Relaxed structures: Ca2MgPd2

In Ca2MgPd2, a fraction x of the Mg atoms was replaced by Cd. Every composition used one cell of 10 atoms with 2 of these sites, and the atoms and the lattice relaxed.

Ca2MgPd2 (C2/m), relaxed in r2SCAN (our DFT code):
{"group": "C2/m", "cell": {"a": 7.311, "b": 8.889, "c": 4.312, "beta": 126.1}, "sites": [["Ca", "4g", 0, 0.3004, 0], ["Mg", "2c", 0, 0, 0.5], ["Pd", "4i", 0.2348, 0.5, 0.7347]]}

Ca2MgPd2 (C2/m), relaxed in PBEsol (our DFT code):
{"group": "C2/m", "cell": {"a": 7.248, "b": 8.776, "c": 4.309, "beta": 126.45}, "sites": [["Ca", "4g", 0, 0.3001, 0], ["Mg", "2c", 0, 0, 0.5], ["Pd", "4i", 0.2347, 0.5, 0.7346]]}

Ca2MgPd2 (C2/m), relaxed in SOGGA (VASP):
{"group": "C2/m", "cell": {"a": 7.232, "b": 8.776, "c": 4.314, "beta": 126.59}, "sites": [["Ca", "4g", 0, 0.2998, 0], ["Mg", "2c", 0, 0, 0.5], ["Pd", "4i", 0.2345, 0.5, 0.7344]]}

Ca2MgPd2 (C2/m), relaxed in r2SCAN+D3(BJ) (our DFT code):
{"group": "C2/m", "cell": {"a": 7.264, "b": 8.785, "c": 4.29, "beta": 126.15}, "sites": [["Ca", "4g", 0, 0.3001, 0], ["Mg", "2c", 0, 0, 0.5], ["Pd", "4i", 0.235, 0.5, 0.7349]]}

Ca2MgPd2 (C2/m), relaxed in HSE06 (our DFT code):
{"group": "C2/m", "cell": {"a": 7.354, "b": 8.972, "c": 4.315, "beta": 125.91}, "sites": [["Ca", "4g", 0, 0.3009, 0], ["Mg", "2c", 0, 0, 0.5], ["Pd", "4i", 0.2369, 0.5, 0.737]]}

Ca4MgCdPd4 (C2/m), relaxed in PBEsol (our DFT code):
{"group": "C2/m", "cell": {"a": 7.278, "b": 8.631, "c": 7.288, "beta": 105.86}, "sites": [["Ca", "8j", 0.2484, 0.2006, 0.7527], ["Cd", "2a", 0, 0, 0], ["Mg", "2d", 0, 0.5, 0.5], ["Pd", "4i", 0.1118, 0.5, 0.8786], ["Pd", "4i", 0.1214, 0, 0.3879]]}

Ca4MgCdPd4 (C2/m), relaxed in SOGGA (VASP):
{"group": "C2/m", "cell": {"a": 7.261, "b": 8.628, "c": 7.27, "beta": 105.58}, "sites": [["Ca", "8j", 0.2483, 0.2008, 0.7527], ["Cd", "2a", 0, 0, 0], ["Mg", "2d", 0, 0.5, 0.5], ["Pd", "4i", 0.112, 0.5, 0.8789], ["Pd", "4i", 0.1211, 0, 0.3877]]}

Ca4MgCdPd4 (C2/m), relaxed in r2SCAN+D3(BJ) (our DFT code):
{"group": "C2/m", "cell": {"a": 7.303, "b": 8.624, "c": 7.31, "beta": 106.32}, "sites": [["Ca", "8j", 0.2486, 0.2007, 0.7524], ["Cd", "2a", 0, 0, 0], ["Mg", "2d", 0, 0.5, 0.5], ["Pd", "4i", 0.1109, 0.5, 0.8778], ["Pd", "4i", 0.1224, 0, 0.389]]}

Ca4MgCdPd4 (C2/m), relaxed in HSE06 (our DFT code):
{"group": "C2/m", "cell": {"a": 7.401, "b": 8.801, "c": 7.408, "beta": 106.9}, "sites": [["Ca", "8j", 0.248, 0.2002, 0.752], ["Cd", "2a", 0, 0, 0], ["Mg", "2d", 0, 0.5, 0.5], ["Pd", "4i", 0.1108, 0.5, 0.8767], ["Pd", "4i", 0.1237, 0, 0.389]]}

Ca2CdPd2 (C2/m), relaxed in r2SCAN (our DFT code):
{"group": "C2/m", "cell": {"a": 7.391, "b": 8.6, "c": 4.463, "beta": 127.1}, "sites": [["Ca", "4g", 0, 0.2985, 0], ["Cd", "2c", 0, 0, 0.5], ["Pd", "4i", 0.2301, 0.5, 0.7301]]}

Ca2CdPd2 (C2/m), relaxed in PBEsol (our DFT code):
{"group": "C2/m", "cell": {"a": 7.314, "b": 8.518, "c": 4.447, "beta": 127.39}, "sites": [["Ca", "4g", 0, 0.2986, 0], ["Cd", "2c", 0, 0, 0.5], ["Pd", "4i", 0.2311, 0.5, 0.7312]]}

Ca2CdPd2 (C2/m), relaxed in r2SCAN+D3(BJ) (our DFT code):
{"group": "C2/m", "cell": {"a": 7.348, "b": 8.495, "c": 4.444, "beta": 127.16}, "sites": [["Ca", "4g", 0, 0.2985, 0], ["Cd", "2c", 0, 0, 0.5], ["Pd", "4i", 0.2302, 0.5, 0.7302]]}

Ca2CdPd2 (C2/m), relaxed in HSE06 (our DFT code):
{"group": "C2/m", "cell": {"a": 7.454, "b": 8.671, "c": 4.481, "beta": 126.94}, "sites": [["Ca", "4g", 0, 0.2987, 0], ["Cd", "2c", 0, 0, 0.5], ["Pd", "4i", 0.2309, 0.5, 0.7306]]}
